Relaxed structures: F-43m BeSe(110) on Fdd2 Ba3P4(100)

6 cells of BeSe(110) on 2 of Ba3P4(100), with [1-1-2] along [001]; the film is strained by +2.0% and −2.1% in the plane and +0.4% along its normal. The learned potential PET-MAD placed the film on the substrate, for up to three pairs of terminations. DFT then relaxed up to 6 Å on each side of the interface, with the rest of the substrate held and the rest of the film rigid, and the same atoms of each slab alone.

The interface (36 Ba, 60 Be, 48 P and 60 Se atoms), relaxed in r2SCAN+rVV10:
204
Lattice="6.1838 0 0 0 18.217 0 0 0 53.76" pbc="T T F"
P 4.902 2.938 6.611
P 1.81 12.047 6.611
P 5.081 4.742 7.742
P 1.99 13.851 7.742
Ba 2.022 3.933 7.935
Ba 5.114 13.041 7.935
Ba 5.094 7.509 8.839
Ba 2.002 16.618 8.839
Ba 4.992 1.709 9.294
Ba 1.9 10.817 9.294
P 4.453 4.696 10.019
P 1.361 13.805 10.019
P 1.821 1.351 10.15
P 4.913 10.46 10.15
P 2.807 6.134 10.526
P 5.899 15.242 10.526
P 3.121 0.003 11.352
P 0.029 9.111 11.352
Ba 0.055 5.976 12.365
Ba 3.147 15.085 12.365
Ba 0.003 0 12.458
Ba 3.145 3.077 12.535
Ba 3.095 9.108 12.458
Ba 0.053 12.185 12.535
P 6.146 9.052 13.611
P 3.054 18.161 13.611
P 0.13 3.161 13.893
P 3.222 12.27 13.893
P 4.768 7.716 14.729
P 1.676 16.824 14.729
P 1.508 4.498 15.01
P 4.6 13.606 15.01
Ba 1.599 7.631 16.086
Ba 4.691 16.739 16.086
Ba 1.599 1.478 16.241
Ba 4.641 4.554 16.164
Ba 4.691 10.586 16.241
Ba 1.549 13.663 16.164
P 1.508 4.611 17.317
P 4.6 13.719 17.317
P 4.768 1.393 17.599
P 1.676 10.501 17.599
P 0.13 5.947 18.435
P 3.222 15.056 18.435
P 6.146 0.056 18.716
P 3.054 9.165 18.716
Ba 3.145 6.032 19.792
Ba 0.053 15.14 19.792
Ba 3.095 0 19.87
Ba 0.053 3.077 19.947
Ba 0.003 9.108 19.87
Ba 3.145 12.185 19.947
P 3.054 9.052 21.023
P 6.146 18.161 21.023
P 3.222 3.161 21.304
P 0.13 12.27 21.304
P 1.676 7.716 22.141
P 4.768 16.824 22.141
P 4.6 4.498 22.422
P 1.508 13.606 22.422
Ba 4.663 1.5 23.507
Ba 4.689 7.596 23.514
Ba 1.617 16.683 23.461
Ba 1.611 4.534 23.621
Ba 1.63 10.575 23.651
Ba 4.653 13.635 23.656
P 1.436 1.422 24.745
P 4.726 4.554 24.726
P 1.536 13.663 24.861
P 4.704 10.588 25.074
P 2.974 0.313 25.783
P 0.052 9.087 25.939
P 3.387 5.77 25.978
P 0.126 14.948 26.035
Ba 5.869 17.963 26.918
Ba 0.343 5.78 27.259
Ba 3.243 8.815 27.266
Ba 0.029 11.969 27.382
Ba 3.866 2.889 27.547
Ba 2.884 15.326 27.533
P 2.561 0.035 27.911
P 0.303 8.917 28.109
P 1.3 1.657 28.704
P 5.09 7.618 29.102
Se 4.018 10.738 30.461
Se 6.081 13.717 30.495
Be 2.014 0.949 30.59
Se 6.147 4.621 30.564
Se 2.066 7.583 30.643
Se 2.021 16.697 30.603
Se 4.157 1.58 30.67
Be 6.153 6.907 30.743
Be 2.172 9.686 30.975
Be 4.235 12.759 31.119
Be 0.183 15.802 31.121
Be 4.358 3.647 31.185
Be 0.94 3.833 32.428
Be 5.03 9.881 32.419
Se 0.915 10.689 32.447
Be 0.916 12.925 32.446
Be 5.119 0.865 32.483
Se 0.999 1.59 32.483
Se 3.004 4.645 32.52
Be 3.026 6.91 32.483
Se 5.086 7.671 32.548
Se 2.967 13.75 32.516
Be 2.972 16.027 32.47
Se 5.056 16.782 32.504
Be 1.986 0.839 34.309
Se 4.063 1.588 34.328
Be 4.041 3.853 34.34
Se 6.114 4.627 34.3
Be 6.098 6.894 34.335
Se 1.984 7.667 34.327
Be 1.956 9.906 34.324
Se 4.031 10.696 34.279
Be 4.018 12.938 34.343
Se 6.092 13.725 34.286
Be 6.092 16.003 34.333
Se 1.98 16.776 34.321
Be 5.059 0.819 36.141
Se 0.948 1.593 36.141
Be 0.936 3.855 36.141
Se 3.009 4.629 36.141
Be 2.998 6.891 36.141
Se 5.07 7.665 36.141
Be 5.059 9.927 36.141
Se 0.948 10.701 36.141
Be 0.936 12.963 36.141
Se 3.009 13.737 36.141
Be 2.998 15.999 36.141
Se 5.07 16.773 36.141
Be 1.967 0.819 37.971
Se 4.04 1.593 37.97
Be 4.028 3.855 37.971
Se 6.101 4.629 37.97
Be 6.09 6.891 37.971
Se 1.978 7.665 37.97
Be 1.967 9.927 37.971
Se 4.04 10.701 37.97
Be 4.028 12.963 37.971
Se 6.101 13.737 37.97
Be 6.09 15.999 37.971
Se 1.978 16.773 37.97
Be 5.059 0.819 39.8
Se 0.948 1.593 39.799
Be 0.936 3.855 39.8
Se 3.009 4.629 39.799
Be 2.998 6.891 39.8
Se 5.07 7.665 39.799
Be 5.059 9.927 39.8
Se 0.948 10.701 39.799
Be 0.936 12.963 39.8
Se 3.009 13.737 39.799
Be 2.998 15.999 39.8
Se 5.07 16.773 39.799
Be 1.967 0.819 41.629
Se 4.04 1.593 41.628
Be 4.028 3.855 41.629
Se 6.101 4.629 41.628
Be 6.09 6.891 41.629
Se 1.978 7.665 41.628
Be 1.967 9.927 41.629
Se 4.04 10.701 41.628
Be 4.028 12.963 41.629
Se 6.101 13.737 41.628
Be 6.09 15.999 41.629
Se 1.978 16.773 41.628
Be 5.062 0.812 43.432
Be 0.939 3.848 43.432
Be 3.001 6.884 43.432
Be 5.062 9.92 43.432
Be 0.939 12.956 43.432
Be 3.001 15.992 43.432
Se 0.953 1.587 43.454
Se 3.014 4.623 43.454
Se 5.075 7.659 43.454
Se 0.953 10.695 43.454
Se 3.014 13.731 43.454
Se 5.075 16.768 43.454
Be 1.958 0.825 45.329
Se 4.035 1.595 45.264
Be 4.019 3.861 45.329
Se 6.097 4.631 45.264
Be 6.081 6.898 45.329
Se 1.974 7.667 45.264
Be 1.958 9.934 45.329
Se 4.035 10.703 45.264
Be 4.019 12.97 45.329
Se 6.097 13.739 45.264
Be 6.081 16.006 45.329
Se 1.974 16.776 45.264
Be 5.358 0.597 46.664
Be 1.236 3.633 46.664
Be 3.297 6.669 46.664
Be 5.358 9.705 46.664
Be 1.236 12.741 46.664
Be 3.297 15.777 46.664
Se 1.018 1.55 47.211
Se 3.079 4.587 47.211
Se 5.14 7.623 47.211
Se 1.018 10.659 47.211
Se 3.079 13.695 47.211
Se 5.14 16.731 47.211

The strained slab of F-43m BeSe(110) alone (60 Be and 60 Se atoms), relaxed in r2SCAN+rVV10:
120
Lattice="6.1838 0 0 0 18.217 0 0 0 30.24" pbc="T T F"
Se 4.128 1.567 6.787
Se 0.005 4.604 6.787
Se 2.067 7.64 6.787
Se 4.128 10.676 6.787
Se 0.006 13.712 6.787
Se 2.067 16.748 6.787
Be 2.276 0.619 7.327
Be 4.337 3.655 7.326
Be 0.215 6.692 7.326
Be 2.276 9.728 7.327
Be 4.337 12.765 7.326
Be 0.214 15.8 7.326
Be 5.078 0.836 8.667
Se 0.968 1.608 8.737
Be 0.955 3.872 8.667
Se 3.029 4.644 8.737
Be 3.016 6.908 8.667
Se 5.091 7.681 8.736
Be 5.078 9.945 8.667
Se 0.968 10.717 8.736
Be 0.955 12.981 8.666
Se 3.029 13.753 8.736
Be 3.016 16.017 8.666
Se 5.09 16.789 8.736
Se 4.07 1.598 10.545
Se 6.131 4.634 10.545
Se 2.009 7.67 10.545
Se 4.07 10.706 10.545
Se 6.131 13.742 10.545
Se 2.009 16.779 10.545
Be 1.993 0.825 10.571
Be 4.054 3.861 10.571
Be 6.116 6.898 10.571
Be 1.993 9.934 10.571
Be 4.054 12.97 10.571
Be 6.116 16.006 10.571
Be 5.08 0.831 12.378
Se 0.969 1.605 12.377
Be 0.958 3.867 12.378
Se 3.03 4.641 12.377
Be 3.019 6.903 12.378
Se 5.091 7.677 12.377
Be 5.08 9.94 12.378
Se 0.969 10.714 12.377
Be 0.958 12.976 12.378
Se 3.03 13.75 12.377
Be 3.019 16.012 12.378
Se 5.091 16.786 12.377
Be 1.988 0.831 14.207
Se 4.061 1.605 14.206
Be 4.05 3.867 14.207
Se 6.122 4.641 14.206
Be 6.111 6.903 14.207
Se 1.999 7.677 14.206
Be 1.988 9.94 14.207
Se 4.061 10.714 14.206
Be 4.05 12.976 14.207
Se 6.122 13.75 14.206
Be 6.111 16.012 14.207
Se 1.999 16.786 14.206
Be 5.08 0.831 16.036
Se 0.969 1.605 16.035
Be 0.958 3.867 16.036
Se 3.03 4.641 16.035
Be 3.019 6.903 16.036
Se 5.091 7.677 16.035
Be 5.08 9.94 16.036
Se 0.969 10.714 16.035
Be 0.958 12.976 16.036
Se 3.03 13.75 16.035
Be 3.019 16.012 16.036
Se 5.091 16.786 16.035
Be 1.988 0.831 17.865
Se 4.061 1.605 17.865
Be 4.05 3.867 17.865
Se 6.122 4.641 17.865
Be 6.111 6.903 17.865
Se 1.999 7.677 17.865
Be 1.988 9.94 17.865
Se 4.061 10.714 17.865
Be 4.05 12.976 17.865
Se 6.122 13.75 17.865
Be 6.111 16.012 17.865
Se 1.999 16.786 17.865
Be 5.083 0.824 19.669
Se 0.974 1.599 19.69
Be 0.961 3.86 19.669
Se 3.035 4.635 19.69
Be 3.022 6.896 19.669
Se 5.096 7.671 19.69
Be 5.083 9.933 19.669
Se 0.974 10.708 19.69
Be 0.961 12.969 19.669
Se 3.035 13.744 19.69
Be 3.022 16.005 19.669
Se 5.096 16.78 19.69
Se 4.057 1.607 21.501
Se 6.118 4.643 21.501
Se 1.995 7.68 21.501
Se 4.057 10.716 21.501
Se 6.118 13.752 21.501
Se 1.995 16.788 21.501
Be 1.979 0.838 21.565
Be 4.04 3.874 21.565
Be 6.102 6.91 21.565
Be 1.979 9.946 21.565
Be 4.04 12.982 21.565
Be 6.102 16.019 21.565
Be 5.38 0.609 22.9
Be 1.257 3.645 22.9
Be 3.318 6.681 22.9
Be 5.38 9.717 22.9
Be 1.257 12.754 22.9
Be 3.318 15.79 22.9
Se 1.039 1.563 23.447
Se 3.1 4.599 23.447
Se 5.161 7.635 23.447
Se 1.039 10.671 23.447
Se 3.1 13.707 23.447
Se 5.161 16.744 23.447
